Relaxed structures: Fm-3m Au(111) on Fm-3m Cu(111)

3 cells of Au(111) on 4 of Cu(111), with [11-2] along [10-1]; the film is strained by +0.2% and +0.2% in the plane and −0.4% along its normal. The learned potential PET-MAD placed the film on the substrate, for up to three pairs of terminations. DFT then relaxed up to 6 Å on each side of the interface, with the rest of the substrate held and the rest of the film rigid, and the same atoms of each slab alone.

The strained slab of Fm-3m Au(111) alone (Au15), relaxed in r2SCAN+rVV10:
15
Lattice="5.0479 0 0 -2.5239 4.3716 0 0 0 23.04" pbc="T T F"
Au 1.259 0.667 6.804
Au 3.783 2.124 6.804
Au 1.259 3.581 6.804
Au 2.954 0.684 9.189
Au 0.43 2.141 9.189
Au 2.954 3.599 9.189
Au -0.397 0.704 11.527
Au 2.127 2.161 11.527
Au -0.397 3.619 11.527
Au 1.287 0.7 13.888
Au -1.237 2.157 13.888
Au 1.287 3.614 13.888
Au 2.971 0.7 16.305
Au 0.447 2.158 16.305
Au -2.077 3.615 16.305
